Relaxed structures from a DFT study of N2H4 adsorbed on Ru(0001) precovered with 9.8 NH per nm²

They can include metastable forms and reference structures, such as a clean host or a free molecule. Learned potentials proposed many of the starting structures, and made any amorphous part.

A slab (H14N12Ru64), relaxed in rev-vdW-DF2 with the first 32 atoms held:
90
Lattice="10.8425 0 0 -5.4212 9.3898 0 0 0 25" pbc="T T F"
Ru 0 1.565 6
Ru 2.711 1.565 6
Ru 5.421 1.565 6
Ru 8.132 1.565 6
Ru -1.355 3.912 6
Ru 1.355 3.912 6
Ru 4.066 3.912 6
Ru 6.777 3.912 6
Ru -2.711 6.26 6
Ru 0 6.26 6
Ru 2.711 6.26 6
Ru 5.421 6.26 6
Ru -4.066 8.607 6
Ru -1.355 8.607 6
Ru 1.355 8.607 6
Ru 4.066 8.607 6
Ru 1.355 0.783 8.138
Ru 4.066 0.783 8.138
Ru 6.777 0.783 8.138
Ru 9.487 0.783 8.138
Ru 0 3.13 8.138
Ru 2.711 3.13 8.138
Ru 5.421 3.13 8.138
Ru 8.132 3.13 8.138
Ru -1.355 5.477 8.138
Ru 1.355 5.477 8.138
Ru 4.066 5.477 8.138
Ru 6.777 5.477 8.138
Ru -2.711 7.825 8.138
Ru 0 7.825 8.138
Ru 2.711 7.825 8.138
Ru 5.421 7.825 8.138
Ru -1.353 3.93 10.215
Ru 4.062 3.932 10.22
Ru 1.354 8.575 10.22
Ru 0.006 1.58 10.257
Ru 2.704 1.584 10.26
Ru 5.424 1.572 10.267
Ru 8.129 1.575 10.267
Ru 1.358 3.896 10.273
Ru 6.779 3.91 10.302
Ru -2.683 6.262 10.255
Ru -0.03 6.267 10.313
Ru 2.737 6.261 10.313
Ru 5.386 6.263 10.258
Ru -4.068 8.579 10.26
Ru -1.354 8.588 10.256
Ru 4.074 8.588 10.255
Ru 4.066 0.75 12.322
Ru 9.486 0.751 12.324
Ru 6.778 0.847 12.446
Ru 1.356 0.871 12.419
Ru 0.047 3.084 12.428
Ru 2.664 3.08 12.436
Ru -1.34 5.443 12.444
Ru 1.352 5.497 12.374
Ru 6.777 5.481 12.445
Ru 5.475 3.066 12.456
Ru 8.087 3.069 12.461
Ru 4.05 5.445 12.456
Ru -2.667 7.821 12.534
Ru 0.002 7.816 12.467
Ru 2.716 7.818 12.459
Ru 5.379 7.823 12.535
N -1.322 3.829 13.645
N 4.046 3.821 13.654
N -2.677 6.185 13.7
N 5.395 6.191 13.702
N 1.361 8.607 13.665
N -4.063 8.707 13.652
N -1.305 8.707 13.701
N 4.02 8.706 13.702
N 6.779 2.329 13.798
N 1.346 2.351 13.78
N 1.495 5.453 14.601
H 4.105 3.782 14.679
H -1.283 3.866 14.67
H 2.291 6.093 14.72
H -2.698 6.168 14.73
H 5.423 6.192 14.732
H 4.023 8.65 14.73
H -4.063 8.724 14.68
H -1.313 8.669 14.73
H 1.361 8.68 14.689
H 1.317 2.261 14.803
H 6.784 2.312 14.824
H 1.795 4.5 14.827
H -0.234 6.381 14.833
N 0.361 5.796 15.442
H 0.694 6.381 16.217

A slab (H14N12Ru64), relaxed in rev-vdW-DF2 with the first 32 atoms held:
90
Lattice="10.8425 0 0 -5.4212 9.3898 0 0 0 25" pbc="T T F"
Ru 0 1.565 6
Ru 2.711 1.565 6
Ru 5.421 1.565 6
Ru 8.132 1.565 6
Ru -1.355 3.912 6
Ru 1.355 3.912 6
Ru 4.066 3.912 6
Ru 6.777 3.912 6
Ru -2.711 6.26 6
Ru 0 6.26 6
Ru 2.711 6.26 6
Ru 5.421 6.26 6
Ru -4.066 8.607 6
Ru -1.355 8.607 6
Ru 1.355 8.607 6
Ru 4.066 8.607 6
Ru 1.355 0.783 8.138
Ru 4.066 0.783 8.138
Ru 6.777 0.783 8.138
Ru 9.487 0.783 8.138
Ru 0 3.13 8.138
Ru 2.711 3.13 8.138
Ru 5.421 3.13 8.138
Ru 8.132 3.13 8.138
Ru -1.355 5.477 8.138
Ru 1.355 5.477 8.138
Ru 4.066 5.477 8.138
Ru 6.777 5.477 8.138
Ru -2.711 7.825 8.138
Ru 0 7.825 8.138
Ru 2.711 7.825 8.138
Ru 5.421 7.825 8.138
Ru -1.38 3.916 10.232
Ru 4.091 3.915 10.233
Ru -1.343 8.609 10.23
Ru 4.051 8.607 10.229
Ru -0.018 1.557 10.268
Ru 2.724 1.562 10.267
Ru 5.412 1.58 10.287
Ru 8.137 1.579 10.284
Ru 1.358 3.899 10.277
Ru 6.773 3.875 10.258
Ru -2.71 6.268 10.255
Ru -0.011 6.281 10.27
Ru 2.714 6.278 10.272
Ru 5.415 6.271 10.259
Ru -4.067 8.595 10.253
Ru 1.356 8.604 10.267
Ru 1.355 0.871 12.343
Ru -1.312 5.453 12.321
Ru 1.347 5.518 12.348
Ru 4.02 5.452 12.326
Ru 6.778 5.559 12.432
Ru -2.765 7.791 12.434
Ru -0.038 7.759 12.45
Ru 5.477 7.795 12.438
Ru 4.035 0.765 12.452
Ru 9.523 0.76 12.458
Ru 0.064 3.096 12.459
Ru 2.655 3.097 12.468
Ru 2.759 7.759 12.45
Ru 6.779 0.78 12.573
Ru 5.378 3.151 12.553
Ru 8.181 3.151 12.553
N 5.331 1.551 13.73
N 8.228 1.552 13.731
N -1.218 4.018 13.683
N 3.943 4.019 13.706
N 6.781 4.024 13.681
N 1.359 8.448 13.674
N -1.432 8.547 13.667
N 4.149 8.545 13.676
N 1.352 2.282 13.786
N -4.064 7.053 13.766
N 1.477 5.465 14.584
H 4.011 3.923 14.73
H -1.182 4.013 14.711
H 6.786 4.057 14.71
H 2.288 6.087 14.703
H 1.353 8.499 14.702
H -1.44 8.582 14.695
H 4.16 8.561 14.704
H 5.318 1.55 14.761
H 8.25 1.555 14.761
H 1.33 2.25 14.812
H 1.76 4.507 14.807
H -0.289 6.338 14.816
H -4.062 7.057 14.793
N 0.359 5.825 15.438
H 0.691 6.479 16.154

A slab (H14N12Ru64), relaxed in rev-vdW-DF2 with the first 32 atoms held:
90
Lattice="10.8425 0 0 -5.4212 9.3898 0 0 0 25" pbc="T T F"
Ru 0 1.565 6
Ru 2.711 1.565 6
Ru 5.421 1.565 6
Ru 8.132 1.565 6
Ru -1.355 3.912 6
Ru 1.355 3.912 6
Ru 4.066 3.912 6
Ru 6.777 3.912 6
Ru -2.711 6.26 6
Ru 0 6.26 6
Ru 2.711 6.26 6
Ru 5.421 6.26 6
Ru -4.066 8.607 6
Ru -1.355 8.607 6
Ru 1.355 8.607 6
Ru 4.066 8.607 6
Ru 1.355 0.783 8.138
Ru 4.066 0.783 8.138
Ru 6.777 0.783 8.138
Ru 9.487 0.783 8.138
Ru 0 3.13 8.138
Ru 2.711 3.13 8.138
Ru 5.421 3.13 8.138
Ru 8.132 3.13 8.138
Ru -1.355 5.477 8.138
Ru 1.355 5.477 8.138
Ru 4.066 5.477 8.138
Ru 6.777 5.477 8.138
Ru -2.711 7.825 8.138
Ru 0 7.825 8.138
Ru 2.711 7.825 8.138
Ru 5.421 7.825 8.138
Ru 0 1.58 10.214
Ru 5.419 1.583 10.216
Ru -0.021 6.26 10.23
Ru 5.446 6.262 10.228
Ru 1.342 8.618 10.249
Ru 4.08 8.617 10.246
Ru 2.707 1.549 10.254
Ru 8.131 1.57 10.316
Ru -1.328 3.923 10.267
Ru 1.328 3.903 10.278
Ru 4.095 3.902 10.277
Ru 6.745 3.921 10.268
Ru -2.714 6.228 10.263
Ru 2.71 6.232 10.26
Ru -4.07 8.62 10.268
Ru -1.352 8.619 10.269
Ru 0.034 7.766 12.325
Ru 5.383 7.765 12.324
Ru 2.711 7.904 12.305
Ru 4.01 0.749 12.441
Ru 1.401 0.751 12.443
Ru 0.006 3.077 12.449
Ru 2.712 3.209 12.352
Ru -2.71 7.909 12.44
Ru 6.821 0.704 12.476
Ru 9.443 0.705 12.47
Ru 5.415 3.073 12.458
Ru 8.132 3.143 12.462
Ru 1.415 5.445 12.481
Ru 4.004 5.448 12.478
Ru -1.295 5.481 12.551
Ru 6.714 5.478 12.559
N 0.022 1.475 13.659
N 5.394 1.464 13.666
N -1.312 3.849 13.706
N 6.739 3.842 13.714
N -2.709 6.354 13.67
N 0.129 6.357 13.714
N 5.29 6.358 13.716
N 2.706 0.014 13.775
N 2.711 4.622 13.783
N 2.708 9.267 13.784
H -0.027 1.49 14.691
H 5.376 1.461 14.693
H -1.336 3.833 14.735
H 6.761 3.843 14.743
H 0.115 6.3 14.74
H 5.301 6.307 14.743
H -2.706 6.376 14.698
H 2.704 0.013 14.802
H 2.709 4.659 14.808
H 2.683 9.186 14.805
H 8.378 2 15.126
N 8.496 2.166 16.137
N 9.719 1.518 16.538
H 7.682 1.758 16.61
H 9.592 0.515 16.712
H -0.81 1.951 17.408

A slab (H14N12Ru64), relaxed in rev-vdW-DF2 with the first 32 atoms held:
90
Lattice="10.8425 0 0 -5.4212 9.3898 0 0 0 25" pbc="T T F"
Ru 0 1.565 6
Ru 2.711 1.565 6
Ru 5.421 1.565 6
Ru 8.132 1.565 6
Ru -1.355 3.912 6
Ru 1.355 3.912 6
Ru 4.066 3.912 6
Ru 6.777 3.912 6
Ru -2.711 6.26 6
Ru 0 6.26 6
Ru 2.711 6.26 6
Ru 5.421 6.26 6
Ru -4.066 8.607 6
Ru -1.355 8.607 6
Ru 1.355 8.607 6
Ru 4.066 8.607 6
Ru 1.355 0.783 8.138
Ru 4.066 0.783 8.138
Ru 6.777 0.783 8.138
Ru 9.487 0.783 8.138
Ru 0 3.13 8.138
Ru 2.711 3.13 8.138
Ru 5.421 3.13 8.138
Ru 8.132 3.13 8.138
Ru -1.355 5.477 8.138
Ru 1.355 5.477 8.138
Ru 4.066 5.477 8.138
Ru 6.777 5.477 8.138
Ru -2.711 7.825 8.138
Ru 0 7.825 8.138
Ru 2.711 7.825 8.138
Ru 5.421 7.825 8.138
Ru -0.001 1.581 10.211
Ru 5.418 1.582 10.215
Ru -0.022 6.26 10.23
Ru 5.447 6.262 10.229
Ru 4.078 8.617 10.248
Ru 2.709 1.548 10.253
Ru 8.131 1.569 10.313
Ru -1.329 3.922 10.267
Ru 1.327 3.902 10.278
Ru 4.094 3.903 10.276
Ru 6.745 3.922 10.268
Ru -2.714 6.229 10.265
Ru 2.71 6.236 10.261
Ru -4.069 8.618 10.267
Ru -1.351 8.618 10.271
Ru 1.342 8.616 10.251
Ru 0.036 7.764 12.33
Ru 5.384 7.766 12.324
Ru 2.711 7.906 12.317
Ru 1.401 0.75 12.431
Ru 4.014 0.75 12.447
Ru 2.713 3.208 12.354
Ru -2.71 7.905 12.445
Ru 6.822 0.706 12.471
Ru 9.441 0.706 12.464
Ru 0.006 3.074 12.451
Ru 5.415 3.075 12.453
Ru 8.132 3.141 12.458
Ru 1.42 5.443 12.472
Ru 4.006 5.45 12.478
Ru -1.296 5.478 12.552
Ru 6.718 5.48 12.56
N 0.021 1.465 13.659
N 5.402 1.469 13.666
N -1.315 3.841 13.707
N 6.738 3.84 13.71
N 0.139 6.345 13.707
N -2.706 6.35 13.671
N 5.292 6.36 13.716
N 2.693 0.027 13.775
N 2.712 4.625 13.783
N 2.713 9.294 13.784
H 0.018 1.46 14.686
H 5.412 1.488 14.693
H -1.316 3.836 14.736
H 6.748 3.824 14.739
H 0.144 6.31 14.735
H 5.303 6.317 14.743
H -2.685 6.41 14.705
H 2.656 0.078 14.799
H 2.708 4.678 14.807
H 2.716 9.286 14.809
H -0.926 8.091 15.172
N -0.894 7.881 16.179
N -2.157 7.3 16.552
H -2.879 8.007 16.738
H -0.718 8.762 16.673
H -2.013 6.771 17.414

A slab (H14N12Ru64), relaxed in rev-vdW-DF2 with the first 32 atoms held:
90
Lattice="10.8425 0 0 -5.4212 9.3898 0 0 0 25" pbc="T T F"
Ru 0 1.565 6
Ru 2.711 1.565 6
Ru 5.421 1.565 6
Ru 8.132 1.565 6
Ru -1.355 3.912 6
Ru 1.355 3.912 6
Ru 4.066 3.912 6
Ru 6.777 3.912 6
Ru -2.711 6.26 6
Ru 0 6.26 6
Ru 2.711 6.26 6
Ru 5.421 6.26 6
Ru -4.066 8.607 6
Ru -1.355 8.607 6
Ru 1.355 8.607 6
Ru 4.066 8.607 6
Ru 1.355 0.783 8.138
Ru 4.066 0.783 8.138
Ru 6.777 0.783 8.138
Ru 9.487 0.783 8.138
Ru 0 3.13 8.138
Ru 2.711 3.13 8.138
Ru 5.421 3.13 8.138
Ru 8.132 3.13 8.138
Ru -1.355 5.477 8.138
Ru 1.355 5.477 8.138
Ru 4.066 5.477 8.138
Ru 6.777 5.477 8.138
Ru -2.711 7.825 8.138
Ru 0 7.825 8.138
Ru 2.711 7.825 8.138
Ru 5.421 7.825 8.138
Ru 2.693 1.589 10.245
Ru -1.338 3.936 10.227
Ru 4.026 3.911 10.243
Ru -2.69 6.264 10.24
Ru -0.008 6.262 10.246
Ru 5.412 6.263 10.227
Ru -1.352 8.607 10.247
Ru 1.348 8.597 10.249
Ru 4.069 8.622 10.228
Ru -0.014 1.571 10.264
Ru 5.419 1.554 10.278
Ru 8.14 1.558 10.277
Ru 1.358 3.875 10.264
Ru 6.783 3.902 10.268
Ru 2.727 6.257 10.291
Ru -4.078 8.622 10.307
Ru -1.42 5.481 12.334
Ru 6.78 5.527 12.304
Ru 4.084 0.718 12.43
Ru 9.471 0.747 12.433
Ru 1.362 0.756 12.449
Ru 8.072 3.114 12.442
Ru 1.352 5.557 12.427
Ru -2.688 7.781 12.353
Ru 5.428 7.809 12.448
Ru 6.719 0.842 12.526
Ru -0.052 3.15 12.531
Ru 2.738 3.124 12.542
Ru 5.493 3.122 12.47
Ru 4.111 5.469 12.46
Ru 0.047 7.833 12.483
Ru 2.673 7.795 12.456
N 2.753 1.448 13.694
N -0.039 1.511 13.679
N 4.152 3.918 13.691
N -1.487 4.021 13.685
N 1.343 4.013 13.668
N 5.539 6.255 13.704
N 4.025 8.576 13.666
N 6.809 2.395 13.793
N 1.372 7.018 13.765
N -0.063 9.37 13.753
N -2.788 7.768 14.569
H -0.044 1.496 14.709
H 2.789 1.516 14.723
H -1.501 3.935 14.71
H 4.173 3.921 14.72
H 1.341 4.04 14.698
H 5.348 6.214 14.716
H -1.15 6.665 14.739
H -3.652 7.221 14.676
H 4.044 8.56 14.693
H 6.811 2.414 14.819
H 1.371 7.043 14.792
H -0.112 9.32 14.778
H -2.978 8.735 14.851
N -1.705 7.246 15.391
H -2.115 6.608 16.083

A slab (H10N10Ru64), relaxed in rev-vdW-DF2 with the first 32 atoms held:
84
Lattice="10.8425 0 0 -5.4212 9.3898 0 0 0 25" pbc="T T F"
Ru 0 1.565 6
Ru 2.711 1.565 6
Ru 5.421 1.565 6
Ru 8.132 1.565 6
Ru -1.355 3.912 6
Ru 1.355 3.912 6
Ru 4.066 3.912 6
Ru 6.777 3.912 6
Ru -2.711 6.26 6
Ru 0 6.26 6
Ru 2.711 6.26 6
Ru 5.421 6.26 6
Ru -4.066 8.607 6
Ru -1.355 8.607 6
Ru 1.355 8.607 6
Ru 4.066 8.607 6
Ru 1.355 0.783 8.138
Ru 4.066 0.783 8.138
Ru 6.777 0.783 8.138
Ru 9.487 0.783 8.138
Ru 0 3.13 8.138
Ru 2.711 3.13 8.138
Ru 5.421 3.13 8.138
Ru 8.132 3.13 8.138
Ru -1.355 5.477 8.138
Ru 1.355 5.477 8.138
Ru 4.066 5.477 8.138
Ru 6.777 5.477 8.138
Ru -2.711 7.825 8.138
Ru 0 7.825 8.138
Ru 2.711 7.825 8.138
Ru 5.421 7.825 8.138
Ru -1.383 3.918 10.236
Ru 4.095 3.919 10.233
Ru -1.342 8.611 10.229
Ru 4.051 8.61 10.228
Ru -0.018 1.558 10.27
Ru 2.723 1.561 10.267
Ru 5.412 1.58 10.291
Ru 8.135 1.581 10.288
Ru 1.357 3.901 10.275
Ru 6.772 3.874 10.262
Ru -2.71 6.269 10.259
Ru -0.01 6.278 10.261
Ru 2.714 6.276 10.258
Ru 5.417 6.272 10.258
Ru -4.068 8.598 10.253
Ru 1.355 8.609 10.266
Ru -1.3 5.457 12.332
Ru 1.354 5.534 12.298
Ru 4.007 5.458 12.332
Ru 1.355 0.872 12.351
Ru 6.778 5.56 12.433
Ru -2.767 7.792 12.434
Ru 5.475 7.795 12.437
Ru 4.036 0.763 12.459
Ru 9.518 0.762 12.463
Ru 0.069 3.105 12.468
Ru 2.642 3.108 12.465
Ru -0.032 7.747 12.451
Ru 2.749 7.749 12.451
Ru 6.777 0.776 12.59
Ru 5.369 3.154 12.567
Ru 8.183 3.155 12.565
N 5.325 1.551 13.742
N 8.228 1.554 13.741
N -1.203 4.031 13.701
N 3.915 4.031 13.7
N 6.777 4.029 13.688
N 1.358 8.431 13.68
N -1.427 8.535 13.664
N 4.14 8.538 13.672
N 1.357 2.288 13.784
N -4.066 7.055 13.766
H -1.192 3.997 14.727
H 3.906 3.995 14.727
H 6.777 4.072 14.716
H 1.36 8.408 14.707
H -1.421 8.533 14.69
H 4.138 8.533 14.699
H 5.305 1.547 14.772
H 8.252 1.551 14.771
H 1.36 2.334 14.808
H -4.065 7.059 14.793
